Relaxed surfaces of Na2NiF4 (Pbam)

Miller indices refer to the conventional cell with roughly a = 5.5 Å, b = 9.5 Å, c = 3.1 Å. A slab's termination, or an adsorbate's site, needn't be the most stable one. Unless it was free, the lattice is the bulk crystal's, which may come from another functional.

A (111) slab (32 F, 16 Na and 8 Ni atoms), relaxed in r2SCAN:
56
Lattice="6.3605 0 0 1.5286 9.869 0 0 0 24.3575" pbc="T T F"
F 0.946 2.334 7.412
F 3.564 3.651 7.685
Na 5.139 2.067 7.828
Na 1.983 7.364 7.781
F 7.432 9.345 7.823
F 6.204 6.91 8.061
F 3.48 0.671 8.415
Ni 1.758 3.748 8.381
Ni 5.684 8.753 8.428
Na 4.566 5.441 8.556
Na 1.283 0.594 8.761
F 3.81 8.075 8.818
F 2.307 5.544 9.032
F 6.272 4.126 9.178
F 5.861 1.465 9.981
F 2.03 2.876 10.154
Na 6.88 6.319 10.232
F 5.966 8.544 10.377
Na 3.677 1.398 10.545
F 4.698 6.127 10.741
Ni 6.493 3.079 10.899
Ni 4.07 7.982 10.883
F 3.449 9.839 10.954
Na 2.948 4.804 11.197
F 2.219 7.358 11.45
Na 7.633 9.652 11.486
F 4.634 3.314 11.713
F 0.773 4.719 11.789
F 4.305 0.66 12.569
F 0.444 2.065 12.645
Na 5.334 5.596 12.871
F 4.388 7.89 12.908
Na 2.13 0.574 13.16
F 3.158 5.409 13.403
Ni 4.946 2.3 13.458
Ni 2.537 7.266 13.474
F 1.909 9.12 13.616
Na 1.401 3.98 13.812
F 7.001 6.703 13.98
Na 6.087 8.929 14.125
F 3.048 2.502 14.203
F 5.578 3.914 14.376
F 5.167 1.252 15.179
F 4.3 9.704 15.326
F 2.797 7.172 15.54
Na 3.796 4.785 15.596
Na 2.041 9.807 15.801
F 1.598 4.707 15.943
Ni 7.284 6.495 15.93
Ni 3.32 1.63 15.976
F 6.763 8.337 16.296
Na 6.3 3.312 16.53
F 5.535 5.902 16.534
Na 4.624 7.884 16.577
F 1.514 1.727 16.673
F 4.132 3.045 16.946

A (101) slab (32 F, 16 Na and 8 Ni atoms), relaxed in r2SCAN:
56
Lattice="6.3605 0 0 0 9.4874 0 0 0 25.8155" pbc="T T F"
F 3.537 4.299 7.68
F 0.922 3.059 7.762
Na 4.415 6.211 8.09
Na 5.138 2.825 8.199
Ni 1.736 4.693 8.288
F 2.286 6.582 8.464
F 5.926 0.357 8.917
F 6.261 5.347 8.896
F 3.489 1.718 9.183
Na 0.615 7.821 9.326
Na 1.283 1.715 9.519
Ni 4.18 0.015 9.694
F 4.726 7.629 9.809
F 2.011 4.374 10.237
F 2.311 8.991 10.298
F 5.86 2.98 10.431
Na 2.93 6.532 10.717
Ni 0.124 4.793 10.864
Na 3.672 3.058 10.995
F 0.759 6.618 11.27
F 4.459 0.391 11.618
F 4.63 5.238 11.585
F 1.925 1.81 11.8
Na 5.371 7.745 12.09
Ni 2.549 0.008 12.27
Na 6.109 1.777 12.355
F 3.182 7.673 12.657
F 0.436 4.315 12.83
F 0.698 9.058 12.986
F 4.313 2.929 13.159
Ni 4.945 4.751 13.546
Na 1.385 6.521 13.461
Na 2.123 3.002 13.726
F 5.569 6.553 14.016
F 2.865 0.494 14.231
F 3.035 5.134 14.197
F 0.374 1.874 14.546
Na 3.822 7.802 14.821
Ni 1.009 0.05 14.952
Na 4.564 1.788 15.099
F 1.634 7.724 15.385
F 5.183 4.248 15.517
F 5.483 9.117 15.58
F 2.768 2.886 16.006
Ni 3.314 4.759 16.121
Na 6.211 6.46 16.297
Na 0.518 3.077 16.49
F 4.005 6.462 16.633
F 1.234 0.604 16.92
F 1.568 5.102 16.898
F 5.209 1.839 17.353
Ni 5.758 9.437 17.529
Na 2.357 7.569 17.617
Na 3.079 1.467 17.725
F 0.212 7.803 18.054
F 3.957 9.043 18.137

A (010) slab (16 F, 8 Na and 4 Ni atoms), relaxed in r2SCAN:
28
Lattice="3.1181 0 0 0 5.5438 0 0 0 32.6984" pbc="T T F"
F 1.559 0.916 7.463
Na 0 2.332 7.714
F 0 4.268 8.756
Ni 1.559 0.004 9.187
F 0 1.235 9.737
Na 0 3.162 10.997
F 1.559 4.773 11.008
Na 0 0.38 12.208
F 1.559 2.014 12.164
F 0 4.021 13.526
Ni 1.559 2.762 13.98
F 0 1.509 14.416
Na 0 5.149 15.695
F 1.559 3.511 15.797
F 1.559 0.74 16.901
Na 0 2.378 17.003
F 0 4.281 18.281
Ni 1.559 5.534 18.718
F 0 1.249 19.172
Na 0 3.152 20.49
F 1.559 4.785 20.534
Na 0 0.389 21.701
F 1.559 2.001 21.691
F 0 4.007 22.962
Ni 1.559 2.775 23.512
F 0 1.495 23.944
Na 0 5.103 24.983
F 1.559 3.688 25.236

A (110) slab (24 F, 12 Na and 6 Ni atoms), relaxed in r2SCAN:
42
Lattice="3.1181 0 0 0 10.9884 0 0 0 28.1231" pbc="T T F"
F 1.559 1.231 7.666
Na 0 7.878 7.692
F 0 5.562 7.955
Na 0 2.623 8.165
F 0 9.905 8.481
F 1.559 7.535 9.115
Ni 1.559 0.041 9.185
Ni 1.559 5.57 9.293
F 1.559 3.63 9.475
F 0 1.107 10.07
F 0 5.764 10.601
Na 0 8.336 10.55
F 1.559 9.915 10.843
Na 0 3.19 11.106
Na 0 10.854 12.158
F 1.559 4.081 12.492
F 0 8.092 12.771
Na 0 5.68 12.914
F 0 1.889 13.198
F 1.559 10.339 13.752
Ni 1.559 2.897 14.062
Ni 1.559 8.391 14.062
F 1.559 6.443 14.371
F 0 3.905 14.925
Na 0 0.113 15.209
F 0 8.689 15.352
F 1.559 1.712 15.631
Na 0 5.927 15.965
Na 0 2.603 17.017
F 1.559 6.867 17.28
F 0 0.029 17.522
Na 0 8.446 17.573
F 0 4.686 18.053
F 1.559 2.163 18.648
Ni 1.559 0.223 18.83
Ni 1.559 5.752 18.938
F 1.559 9.246 19.008
F 0 6.876 19.642
Na 0 3.17 19.958
F 0 0.231 20.168
Na 0 8.903 20.432
F 1.559 4.563 20.457
